Relaxed structures from a DFT study of a Ge dangling bond (backed by three Si) near the interface of SiO2 on relaxed Si0.75Ge0.25(001)

They can include metastable forms and reference structures, such as a clean host or a free molecule. Learned potentials proposed many of the starting structures, and made any amorphous part.

A reaction's end (Ge24H5O72Si112, charge +1), relaxed in r2SCAN:
213
Lattice="10.9898 0 0 0 10.9898 0 0.0872 0.6446 30.3031" pbc="T T T"
H 2.736 8.353 0.032
O 10.639 5.239 0.131
O 10.911 0.365 0.31
O 5.306 9.126 0.422
O 3.509 10.947 0.363
Ge 6.605 1.204 0.542
Ge 1.761 7.305 0.549
Si 4.693 4.7 0.695
Si 6.561 6.266 0.726
Si 0.969 1.55 0.824
Si 9.495 4.359 0.886
Si 9.93 10.215 0.94
Si 5.76 8.227 1.732
Si 2.743 0.401 1.786
Si 5.597 2.911 1.942
Si 2.887 5.683 1.902
Si 0.134 8.445 1.945
Si 8.184 0.212 2.09
Si 10.822 2.967 2.183
Si 8.201 5.656 2.254
Si 4.208 7.102 3.243
Si 1.54 9.837 3.236
Si 4.15 1.602 3.262
Si 1.442 4.331 3.271
Si 9.672 7.132 3.336
Si 6.926 9.65 3.291
Si 9.537 1.559 3.498
Si 6.929 4.157 3.475
Ge 5.499 0.115 4.614
Si 2.852 8.455 4.645
Ge 0.067 0.138 4.68
Si 2.802 2.964 4.657
Ge 5.502 5.648 4.689
Ge 0.055 5.691 4.68
Si 8.335 8.448 4.737
Si 8.271 2.908 4.895
Ge 6.868 1.485 6.143
Ge 1.444 1.583 6.075
Si 4.127 4.293 6.102
Si 9.681 4.315 6.132
Ge 6.944 7.039 6.089
Ge 1.457 7.096 6.072
Si 4.154 9.784 6.082
Si 9.68 9.785 6.124
Si 5.535 8.436 7.444
Si 2.811 0.169 7.457
Si 0.054 2.942 7.472
Si 5.497 2.923 7.474
Si 2.793 5.675 7.465
Si 8.309 5.664 7.49
Si 0.051 8.431 7.485
Si 8.312 11.139 7.491
Si 4.141 1.562 8.831
Si 9.665 1.566 8.817
Si 1.433 4.293 8.818
Si 6.928 4.268 8.812
Si 4.16 7.066 8.799
Si 9.651 7.062 8.831
Si 1.447 9.788 8.827
Si 6.924 9.773 8.813
Si 2.805 2.95 10.185
Si 8.316 2.93 10.184
Ge 11.008 5.639 10.193
Ge 5.521 5.658 10.171
Si 2.82 8.426 10.191
Si 8.28 8.435 10.179
Ge 0.05 11.165 10.206
Ge 5.542 11.163 10.196
Ge 1.455 1.602 11.621
Ge 6.953 1.585 11.617
Si 4.148 4.291 11.579
Si 9.642 4.266 11.605
Ge 1.438 7.027 11.585
Ge 6.912 7.062 11.588
Si 4.173 9.78 11.584
Si 9.628 9.778 11.557
Si 8.281 5.651 12.94
Si 10.973 8.393 12.889
Si 2.861 11.176 12.949
Si 0.045 2.966 13.011
Si 5.551 3.005 12.959
Si 2.786 5.606 12.984
Si 5.506 8.419 12.979
Si 8.332 11.151 12.972
Si 1.377 9.781 14.137
Si 4.256 1.594 14.298
Si 9.659 1.592 14.332
Si 4.083 7.043 14.309
Si 9.656 6.98 14.283
Si 6.97 9.74 14.29
Si 1.442 4.269 14.433
Si 6.876 4.404 14.358
Si 8.287 3.018 15.629
Si 2.646 8.418 15.558
Si 8.341 8.374 15.647
Ge 0.078 11.138 15.633
Si 2.828 2.825 15.746
Ge 5.679 11.171 15.66
Ge 0.063 5.723 15.809
Ge 5.467 5.81 15.791
Ge 3.748 10.143 16.704
Si 2.011 0.818 16.842
Si 10.119 9.341 16.848
Si 7.111 1.582 17.005
Si 0.881 7.701 16.962
Si 4.201 4.236 17.08
Si 6.887 7.252 17.138
Ge 9.745 4.139 17.176
H 10.751 3.075 17.633
O 8.356 0.966 17.913
O 7.519 6.123 18.12
O 3.266 5.072 18.189
O 6.311 8.404 18.174
H 3.934 9.737 18.154
Si 5.467 2.625 18.273
O 9.731 9.767 18.402
O 1.84 0.672 18.508
O 1.113 7.596 18.612
O 4.34 1.5 18.685
Si 8.727 5.421 18.926
Si 8.835 10.938 19.07
O 0.854 5.11 19.312
Si 2.896 1.508 19.414
O 2.226 2.958 19.387
Si 2.349 4.533 19.414
O 9.748 6.591 19.434
Si 6.451 9.068 19.646
O 6.086 3.132 19.686
Si 0.359 6.612 19.653
O 7.477 10.309 19.687
O 9.712 0.715 20.215
O 4.999 9.596 20.173
O 8.073 4.739 20.253
Si 6.619 4.215 20.738
O 5.529 5.405 20.83
O 6.976 7.987 20.752
O 3.138 1.069 20.94
O 2.954 4.92 20.854
O 3.782 7.385 20.86
O 0.749 6.933 21.184
Si 4.103 5.894 21.391
Si 4.18 8.863 21.372
Si 10.263 11.316 21.689
O 2.857 9.654 21.835
O 9.952 9.742 21.865
O 0.856 0.497 21.967
Si 2.439 11.201 22.107
O 6.773 3.469 22.156
Si 6.719 8.029 22.355
O 5.246 8.681 22.606
Si 0.427 6.649 22.734
O 9.457 1.151 22.822
O 6.847 6.537 22.939
O 4.047 5.864 23.004
O 10.915 5.154 23.117
O 10.11 7.496 23.125
O 7.815 8.921 23.123
Si 9.421 8.929 23.14
O 2.994 0.593 23.579
O 1.739 6.986 23.63
O 4.99 2.252 23.745
Si 6.348 3.106 23.663
Si 9.061 1.859 24.214
Si 3.095 6.325 24.227
O 7.493 2.169 24.289
O 9.912 3.195 24.395
Si 10.031 4.788 24.427
Si 7.032 5.881 24.403
O 6.198 4.494 24.494
O 9.859 9.556 24.537
Si 3.94 1.394 24.615
O 8.59 5.506 24.555
O 2.786 5.02 25.117
O 3.873 7.401 25.153
O 3.015 2.424 25.448
O 9.377 0.936 25.507
O 6.482 6.952 25.503
O 4.682 11.434 25.719
O 10.829 5.215 25.766
Si 10.066 10.511 25.767
O 0.668 10.637 26.008
Si 3.151 3.86 26.159
Si 5.111 7.516 26.194
O 5.206 9.057 26.696
O 4.596 4.043 26.86
Si 4.511 10.483 27.028
O 9.401 9.848 27.12
Si 10.557 5.179 27.344
O 2.922 10.327 27.313
O 2.141 3.911 27.401
Si 1.44 10.902 27.398
O 4.848 6.595 27.502
O 9.068 5.713 27.708
O 1.272 1.458 27.759
O 10.693 3.669 27.965
Si 5.129 5.071 27.983
O 0.643 6.214 28.011
O 6.702 4.72 28.114
Si 1.152 2.984 28.241
O 5.109 11.093 28.432
Si 10.123 9.496 28.5
O 0.641 10.038 28.538
Si 7.938 5.456 28.831
O 10.086 8.024 29.072
H 8.593 11.035 29.337
O 4.429 4.903 29.438
Si 0.329 6.968 29.408
O 7.373 6.836 29.513
H 7.449 2.341 29.609
O 9.225 10.373 29.669
O 1.54 3.019 29.802
O 8.558 4.492 29.999
Si 5.07 11.218 30.072

A reaction's end (Ge24H5O72Si112, charge +1), relaxed in r2SCAN:
213
Lattice="10.9898 0 0 0 10.9898 0 0.0872 0.6446 30.3031" pbc="T T T"
O 10.524 5.241 0.104
O 10.903 0.384 0.302
O 5.319 9.146 0.408
O 3.493 10.945 0.357
Ge 1.666 7.305 0.508
Si 4.63 4.754 0.676
Si 6.554 6.249 0.71
Ge 6.476 1.197 0.808
Si 0.953 1.544 0.827
Si 9.863 10.192 0.752
Si 9.455 4.323 0.905
Si 5.769 8.229 1.706
Si 2.724 0.386 1.787
Si 2.835 5.727 1.88
Si 0.093 8.502 1.913
Si 5.562 3.032 1.99
Si 8.238 0.225 2.08
Si 10.83 2.975 2.192
Si 8.185 5.663 2.264
Si 4.203 7.109 3.221
Si 1.534 9.817 3.229
Si 4.157 1.563 3.254
Si 1.448 4.342 3.267
Si 9.686 7.145 3.31
Si 6.923 9.658 3.272
Si 9.553 1.569 3.51
Si 6.935 4.193 3.525
Ge 5.515 0.107 4.624
Si 2.816 2.978 4.649
Si 2.86 8.459 4.639
Ge 0.082 0.136 4.675
Ge 0.055 5.701 4.672
Ge 5.489 5.679 4.707
Si 8.348 8.457 4.718
Si 8.28 2.908 4.908
Ge 1.456 1.583 6.067
Si 4.129 4.3 6.107
Si 9.688 4.33 6.133
Ge 1.461 7.101 6.065
Ge 6.945 7.069 6.088
Si 4.155 9.785 6.086
Si 9.686 9.792 6.118
Ge 6.872 1.492 6.152
Si 2.818 0.178 7.458
Si 5.5 2.93 7.478
Si 0.065 2.953 7.467
Si 2.788 5.682 7.467
Si 8.312 5.682 7.485
Si 0.056 8.438 7.48
Si 5.539 8.449 7.454
Si 8.318 11.139 7.492
Si 4.145 1.568 8.835
Si 9.673 1.57 8.811
Si 1.438 4.298 8.822
Si 6.933 4.281 8.809
Si 4.164 7.07 8.799
Si 9.656 7.072 8.831
Si 1.45 9.795 8.823
Si 6.93 9.782 8.821
Si 8.325 2.939 10.176
Si 2.809 2.955 10.189
Ge 11.011 5.646 10.194
Ge 5.524 5.664 10.173
Si 2.823 8.433 10.189
Si 8.286 8.441 10.183
Ge 0.056 11.17 10.206
Ge 5.547 11.171 10.2
Ge 1.457 1.606 11.622
Ge 6.958 1.594 11.615
Si 4.153 4.297 11.582
Si 9.646 4.27 11.605
Ge 1.444 7.033 11.585
Ge 6.917 7.068 11.589
Si 4.176 9.785 11.584
Si 9.633 9.784 11.559
Si 8.284 5.654 12.94
Si 10.977 8.397 12.891
Si 2.863 11.18 12.95
Si 0.049 2.971 13.012
Si 5.557 3.012 12.96
Si 2.791 5.613 12.987
Si 5.508 8.424 12.98
Si 8.337 11.16 12.972
Si 1.382 9.784 14.139
Si 4.259 1.599 14.296
Si 9.662 1.598 14.335
Si 4.088 7.048 14.314
Si 9.659 6.982 14.284
Si 6.973 9.745 14.287
Si 1.446 4.275 14.434
Si 6.881 4.41 14.362
Si 8.292 3.026 15.633
Si 2.65 8.422 15.563
Si 8.34 8.375 15.644
Ge 0.08 11.14 15.633
Si 2.833 2.831 15.746
Ge 5.68 11.175 15.656
Ge 0.066 5.726 15.813
Ge 5.472 5.813 15.797
Ge 3.753 10.148 16.705
Si 2.014 0.823 16.839
Si 10.12 9.339 16.843
Si 7.11 1.584 17
Si 0.883 7.704 16.966
Si 4.205 4.239 17.087
Si 6.894 7.253 17.147
Ge 9.752 4.141 17.186
H 10.761 3.076 17.63
O 8.36 0.958 17.891
O 7.534 6.123 18.12
O 3.273 5.077 18.193
O 6.317 8.399 18.185
H 3.945 9.746 18.155
Si 5.469 2.623 18.278
O 9.72 9.754 18.393
O 1.838 0.679 18.501
O 1.112 7.604 18.615
O 4.339 1.5 18.688
Si 8.736 5.423 18.939
Si 8.832 10.934 19.057
O 0.865 5.12 19.32
Si 2.892 1.511 19.414
O 2.229 2.963 19.38
Si 2.357 4.539 19.421
O 9.755 6.592 19.448
O 6.097 3.131 19.683
Si 0.368 6.621 19.667
Si 6.456 9.07 19.656
O 7.469 10.321 19.676
O 9.72 0.712 20.188
O 5 9.589 20.179
O 8.078 4.736 20.26
Si 6.625 4.208 20.746
O 5.536 5.399 20.835
O 6.994 8.003 20.768
O 3.123 1.065 20.936
O 2.966 4.916 20.861
O 3.795 7.379 20.887
O 0.765 6.946 21.193
Si 4.115 5.886 21.411
Si 4.189 8.862 21.389
Si 10.25 11.29 21.666
O 2.862 9.651 21.84
O 9.931 9.714 21.816
O 0.841 0.473 21.957
Si 2.426 11.194 22.104
O 6.769 3.455 22.159
Si 6.736 8.037 22.373
O 5.262 8.693 22.618
O 9.416 1.108 22.788
Si 0.458 6.671 22.75
O 6.845 6.536 22.941
O 4.057 5.842 23.023
O 10.965 5.174 23.138
O 10.138 7.51 23.143
Si 9.444 8.942 23.139
O 7.836 8.912 23.156
O 2.978 0.599 23.57
O 1.776 7.021 23.633
Si 6.349 3.091 23.67
O 4.977 2.259 23.755
Si 9.049 1.834 24.179
Si 3.111 6.33 24.243
O 7.476 2.125 24.281
O 9.876 3.192 24.267
Si 10.042 4.769 24.408
Si 7.059 5.877 24.402
O 6.236 4.483 24.502
O 8.622 5.528 24.539
O 9.932 9.624 24.486
Si 3.917 1.398 24.612
O 2.757 5.038 25.134
O 3.911 7.386 25.173
O 2.991 2.436 25.429
O 9.413 0.962 25.485
O 6.518 6.943 25.509
O 4.637 11.424 25.718
O 10.816 5.093 25.786
Si 10.095 10.532 25.768
O 0.695 10.688 26.019
Si 3.126 3.862 26.157
Si 5.154 7.51 26.207
O 5.248 9.055 26.699
O 4.579 4.054 26.844
Si 4.498 10.458 27.016
O 9.413 9.843 27.075
O 2.928 10.217 27.323
O 2.14 3.885 27.415
Si 10.55 5.047 27.364
Si 1.455 10.839 27.432
O 4.908 6.59 27.522
O 9.047 5.537 27.737
O 1.428 1.395 27.843
O 10.71 3.537 27.978
Si 5.114 5.051 27.989
O 0.62 6.095 28.028
O 6.661 4.61 28.172
H 7.638 2.045 28.277
Si 1.198 2.92 28.27
O 5.082 11.118 28.416
H 8.009 1.431 28.478
Si 10.045 9.524 28.521
O 0.618 9.987 28.53
Si 7.92 5.329 28.866
O 10.043 7.973 28.923
O 4.383 4.909 29.436
Si 0.241 6.942 29.355
O 7.383 6.734 29.521
O 9.232 10.328 29.671
O 1.569 3.033 29.836
Si 5.033 11.208 30.037
O 8.495 4.364 30.069
H 2.767 8.958 30.284

A reaction's end (Ge24H5O72Si112, charge +1), relaxed in HSE06:
213
Lattice="10.9898 0 0 0 10.9898 0 0.0872 0.6446 30.3031" pbc="T T T"
O 10.498 5.252 0.049
H 2.693 8.303 0.013
O 10.894 0.377 0.328
O 5.308 9.112 0.431
O 3.528 10.938 0.4
Ge 6.58 1.162 0.633
Ge 1.691 7.292 0.558
Si 4.683 4.712 0.723
Si 0.968 1.519 0.819
Si 6.56 6.269 0.767
Si 9.867 10.181 0.805
Si 9.545 4.389 1.003
Si 2.738 0.387 1.806
Si 5.761 8.239 1.751
Si 2.868 5.7 1.906
Si 0.106 8.492 1.944
Si 5.575 2.917 1.971
Si 8.222 0.183 2.099
Si 10.867 2.942 2.218
Si 8.183 5.662 2.304
Si 4.199 7.112 3.246
Si 1.539 9.823 3.247
Si 4.133 1.6 3.283
Si 1.459 4.343 3.298
Si 9.689 7.15 3.345
Si 6.934 9.657 3.305
Si 9.529 1.555 3.51
Si 6.917 4.144 3.506
Ge 5.499 0.115 4.622
Ge 0.072 0.137 4.682
Si 2.801 2.963 4.681
Ge 0.052 5.696 4.692
Ge 5.494 5.656 4.696
Si 8.332 8.444 4.747
Si 2.856 8.463 4.657
Si 8.277 2.906 4.912
Ge 1.438 1.579 6.089
Si 4.127 4.297 6.113
Si 9.683 4.318 6.144
Ge 6.942 7.04 6.099
Ge 1.461 7.1 6.08
Si 4.157 9.786 6.093
Si 9.681 9.786 6.125
Ge 6.867 1.483 6.152
Si 2.813 0.17 7.465
Si 0.053 2.944 7.481
Si 5.499 2.927 7.479
Si 2.793 5.677 7.472
Si 8.31 5.665 7.497
Si 0.051 8.436 7.488
Si 5.536 8.439 7.452
Si 8.315 11.136 7.495
Si 4.141 1.565 8.833
Si 9.664 1.567 8.819
Si 1.436 4.294 8.821
Si 6.931 4.268 8.815
Si 4.16 7.07 8.801
Si 9.652 7.067 8.832
Si 1.449 9.789 8.829
Si 6.929 9.773 8.816
Si 8.317 2.93 10.182
Si 2.807 2.951 10.185
Ge 11.01 5.642 10.191
Ge 5.522 5.66 10.169
Si 2.821 8.428 10.191
Si 8.283 8.436 10.18
Ge 0.053 11.167 10.205
Ge 5.545 11.165 10.193
Ge 1.458 1.602 11.621
Ge 6.955 1.586 11.614
Si 4.151 4.293 11.576
Si 9.643 4.267 11.599
Ge 1.441 7.028 11.584
Ge 6.914 7.064 11.587
Si 4.174 9.781 11.579
Si 9.631 9.778 11.553
Si 8.283 5.649 12.933
Si 10.974 8.396 12.884
Si 2.865 11.175 12.945
Si 0.046 2.971 13.003
Si 5.553 3.008 12.952
Si 2.791 5.607 12.979
Si 5.504 8.422 12.974
Si 8.336 11.151 12.963
Si 1.382 9.78 14.129
Si 4.258 1.597 14.287
Si 9.659 1.594 14.318
Si 6.88 4.402 14.35
Si 4.083 7.047 14.303
Si 9.656 6.982 14.272
Si 6.974 9.741 14.276
Si 1.444 4.273 14.421
Si 8.292 3.016 15.618
Si 2.643 8.42 15.551
Si 8.341 8.374 15.63
Ge 0.084 11.143 15.613
Ge 5.684 11.175 15.642
Si 2.83 2.828 15.726
Ge 0.062 5.725 15.794
Ge 5.472 5.809 15.778
Ge 3.752 10.149 16.685
Si 2.018 0.826 16.82
Si 10.121 9.345 16.823
Si 7.112 1.584 16.994
Si 0.874 7.702 16.95
Si 4.201 4.234 17.062
Si 6.899 7.244 17.126
Ge 9.76 4.129 17.161
H 10.77 3.063 17.607
O 8.344 0.967 17.912
O 7.549 6.111 18.084
H 3.945 9.745 18.137
O 3.275 5.065 18.175
O 6.323 8.38 18.173
Si 5.462 2.625 18.252
O 9.728 9.772 18.37
O 1.842 0.69 18.481
O 4.336 1.498 18.649
O 1.093 7.591 18.599
Si 8.736 5.401 18.913
Si 8.836 10.932 19.055
O 0.871 5.11 19.304
Si 2.901 1.511 19.393
O 2.243 2.963 19.384
Si 2.365 4.536 19.406
O 9.751 6.562 19.44
Si 0.361 6.604 19.649
Si 6.462 9.051 19.64
O 6.058 3.139 19.666
O 7.485 10.291 19.67
O 9.717 0.698 20.198
O 8.064 4.712 20.224
O 5.009 9.579 20.157
Si 6.615 4.198 20.726
O 2.971 4.928 20.84
O 6.984 7.984 20.755
O 3.154 1.063 20.912
O 5.54 5.395 20.853
O 3.803 7.383 20.888
O 0.748 6.93 21.178
Si 4.115 5.889 21.405
Si 4.201 8.868 21.374
Si 10.281 11.318 21.672
O 2.883 9.665 21.833
O 0.875 0.502 21.929
O 9.974 9.752 21.875
O 6.777 3.438 22.133
Si 2.455 11.21 22.087
Si 6.735 8.043 22.356
O 5.27 8.707 22.603
Si 0.438 6.666 22.733
O 9.486 1.169 22.795
O 4.04 5.843 23.015
O 6.843 6.556 22.956
O 10.923 5.177 23.124
O 10.135 7.52 23.134
O 7.835 8.93 23.113
Si 9.439 8.949 23.153
O 2.997 0.616 23.558
Si 6.372 3.082 23.646
O 1.753 6.996 23.624
O 5.016 2.232 23.747
Si 9.084 1.855 24.193
Si 3.096 6.327 24.232
O 7.512 2.141 24.262
O 9.897 3.215 24.354
Si 10.032 4.798 24.42
Si 7.042 5.878 24.403
O 6.239 4.474 24.474
O 9.85 9.574 24.549
Si 3.945 1.394 24.606
O 8.604 5.537 24.563
O 2.773 5.041 25.141
O 3.886 7.394 25.157
O 3.038 2.45 25.423
O 9.422 0.958 25.485
O 6.48 6.922 25.523
O 4.647 11.427 25.727
O 10.828 5.179 25.773
Si 10.065 10.518 25.792
O 0.672 10.634 26.01
Si 3.144 3.866 26.16
Si 5.118 7.521 26.197
O 5.218 9.06 26.688
O 4.583 4.074 26.876
Si 4.491 10.47 27.03
O 9.39 9.882 27.123
Si 10.594 5.123 27.349
O 2.914 10.267 27.318
O 2.133 3.882 27.398
Si 1.43 10.851 27.413
O 4.861 6.62 27.525
O 9.09 5.649 27.719
O 1.334 1.42 27.768
O 10.699 3.614 27.97
Si 5.1 5.095 28.002
O 0.666 6.147 28.028
O 6.685 4.737 28.147
Si 1.168 2.933 28.244
O 5.077 11.088 28.438
O 0.619 10.021 28.542
Si 10.047 9.559 28.554
Si 7.919 5.519 28.779
O 10.076 8 28.926
Si 0.278 6.984 29.36
O 4.429 4.924 29.462
O 7.428 6.83 29.568
H 7.426 2.328 29.674
O 9.236 10.324 29.72
O 1.541 3.002 29.808
H 8.146 3.528 29.988
O 8.526 4.447 30.009
Si 5.063 11.193 30.069

A reaction's end (Ge24H5O72Si112, charge +1), relaxed in HSE06:
213
Lattice="10.9898 0 0 0 10.9898 0 0.0872 0.6446 30.3031" pbc="T T T"
H 2.696 8.309 0.001
O 10.538 5.257 0.115
O 10.902 0.373 0.319
O 5.297 9.105 0.422
O 3.5 10.929 0.377
Ge 1.685 7.297 0.528
Si 4.654 4.751 0.694
Si 6.568 6.251 0.742
Ge 6.484 1.124 0.823
Si 0.957 1.533 0.817
Si 9.881 10.172 0.775
Si 9.468 4.341 0.909
Si 5.764 8.214 1.732
Si 2.721 0.385 1.796
Si 2.849 5.712 1.895
Si 0.108 8.488 1.929
Si 5.565 3.007 1.991
Si 8.266 0.177 2.118
Si 10.838 2.971 2.179
Si 8.2 5.657 2.279
Si 4.2 7.104 3.235
Si 1.538 9.816 3.238
Si 4.151 1.573 3.261
Si 1.45 4.332 3.271
Si 9.69 7.144 3.325
Si 6.927 9.643 3.289
Si 9.56 1.573 3.511
Si 6.942 4.179 3.52
Ge 5.511 0.105 4.622
Si 2.86 8.458 4.646
Ge 0.083 0.134 4.678
Si 2.814 2.97 4.654
Ge 0.058 5.693 4.674
Ge 5.493 5.665 4.7
Si 8.348 8.444 4.732
Si 8.285 2.904 4.909
Ge 6.876 1.484 6.148
Ge 1.457 1.579 6.072
Si 4.131 4.294 6.105
Si 9.692 4.322 6.134
Ge 6.949 7.05 6.091
Ge 1.463 7.095 6.068
Si 4.158 9.78 6.087
Si 9.687 9.787 6.119
Si 5.542 8.44 7.447
Si 2.821 0.17 7.457
Si 0.066 2.946 7.466
Si 5.502 2.925 7.472
Si 2.795 5.675 7.463
Si 8.316 5.668 7.486
Si 0.057 8.433 7.478
Si 8.321 11.134 7.49
Si 4.148 1.563 8.828
Si 9.675 1.567 8.806
Si 1.442 4.292 8.815
Si 6.937 4.269 8.803
Si 4.166 7.067 8.791
Si 9.658 7.066 8.825
Si 1.454 9.787 8.818
Si 6.934 9.773 8.812
Si 8.327 2.932 10.17
Si 2.813 2.95 10.179
Ge 11.015 5.641 10.184
Ge 5.528 5.658 10.161
Si 2.827 8.427 10.18
Si 8.289 8.435 10.173
Ge 0.06 11.165 10.196
Ge 5.551 11.165 10.189
Si 9.638 9.778 11.546
Ge 1.463 1.6 11.614
Ge 6.963 1.587 11.605
Si 4.157 4.292 11.569
Si 9.649 4.265 11.592
Ge 1.448 7.027 11.576
Ge 6.919 7.062 11.58
Si 4.179 9.779 11.572
Si 5.56 3.007 12.944
Si 8.289 5.647 12.926
Si 10.98 8.394 12.877
Si 2.87 11.172 12.938
Si 0.051 2.969 12.996
Si 2.797 5.606 12.972
Si 5.509 8.42 12.968
Si 8.343 11.151 12.955
Si 1.388 9.777 14.123
Si 4.265 1.595 14.278
Si 9.665 1.592 14.312
Si 6.886 4.401 14.343
Si 4.089 7.045 14.298
Si 9.662 6.98 14.265
Si 6.98 9.739 14.268
Si 1.45 4.272 14.413
Si 2.648 8.417 15.546
Si 8.298 3.015 15.611
Si 8.347 8.372 15.622
Ge 0.089 11.14 15.606
Ge 5.69 11.174 15.634
Si 2.837 2.827 15.718
Ge 0.067 5.723 15.788
Ge 5.479 5.807 15.773
Ge 3.758 10.147 16.678
Si 2.024 0.825 16.811
Si 10.126 9.342 16.817
Si 0.879 7.699 16.948
Si 7.118 1.582 16.987
Si 4.208 4.23 17.056
Si 6.906 7.243 17.122
Ge 9.766 4.127 17.156
H 10.777 3.06 17.597
O 8.352 0.965 17.9
O 7.559 6.11 18.078
H 3.952 9.744 18.13
Si 5.467 2.62 18.246
O 3.284 5.064 18.168
O 6.329 8.378 18.167
O 9.73 9.768 18.363
O 1.846 0.688 18.471
O 4.342 1.491 18.642
O 1.097 7.588 18.596
Si 8.742 5.398 18.91
Si 8.84 10.93 19.047
O 0.879 5.105 19.294
Si 2.906 1.506 19.385
O 2.253 2.96 19.373
Si 2.373 4.534 19.4
O 9.758 6.555 19.439
Si 0.368 6.597 19.648
Si 6.467 9.051 19.634
O 6.061 3.135 19.66
O 7.486 10.294 19.659
O 5.013 9.575 20.15
O 9.722 0.696 20.189
O 8.067 4.706 20.216
Si 6.619 4.191 20.723
O 2.978 4.924 20.834
O 6.994 7.987 20.751
O 3.154 1.057 20.904
O 5.545 5.388 20.853
O 3.813 7.379 20.884
O 0.759 6.916 21.177
Si 4.12 5.885 21.404
Si 4.208 8.864 21.369
Si 10.282 11.308 21.663
O 2.889 9.659 21.826
O 0.876 0.492 21.922
O 9.974 9.739 21.855
O 6.784 3.425 22.126
Si 2.456 11.204 22.08
Si 6.744 8.041 22.353
O 5.279 8.707 22.597
Si 0.448 6.659 22.735
O 9.481 1.15 22.787
O 6.85 6.551 22.942
O 4.04 5.841 23.014
O 10.946 5.171 23.138
O 10.136 7.508 23.118
O 7.844 8.925 23.114
Si 9.449 8.94 23.14
O 2.998 0.613 23.55
Si 6.378 3.076 23.641
O 1.761 7.007 23.623
O 5.023 2.222 23.74
Si 9.089 1.844 24.185
Si 3.099 6.33 24.234
O 7.518 2.136 24.261
O 9.908 3.199 24.334
Si 10.04 4.782 24.422
Si 7.05 5.872 24.39
O 6.24 4.47 24.461
O 8.61 5.521 24.539
O 9.886 9.571 24.527
Si 3.942 1.395 24.597
O 2.765 5.044 25.138
O 3.897 7.391 25.159
O 3.038 2.453 25.407
O 9.427 0.943 25.477
O 6.494 6.924 25.503
O 4.637 11.423 25.721
O 10.809 5.152 25.79
Si 10.081 10.507 25.779
O 0.686 10.633 26.012
Si 3.143 3.868 26.154
Si 5.137 7.511 26.194
O 5.233 9.055 26.685
O 4.582 4.073 26.863
Si 4.493 10.457 27.015
O 9.4 9.86 27.103
O 2.924 10.241 27.33
O 2.139 3.869 27.396
Si 10.555 5.083 27.366
Si 1.44 10.834 27.419
O 4.891 6.607 27.517
O 9.058 5.583 27.748
O 1.371 1.399 27.785
O 10.704 3.566 27.962
Si 5.118 5.079 27.997
O 0.636 6.108 28.04
Si 1.179 2.918 28.242
O 6.672 4.663 28.173
O 5.088 11.095 28.427
Si 10.047 9.533 28.539
O 0.618 9.998 28.536
Si 7.927 5.386 28.869
O 10.062 7.983 28.933
H 7.432 1.847 29.147
H 7.777 2.465 29.446
O 4.404 4.932 29.448
Si 0.258 6.954 29.366
O 7.387 6.772 29.545
O 9.236 10.325 29.695
O 1.557 2.997 29.806
Si 5.019 11.162 30.05
O 8.504 4.404 30.059
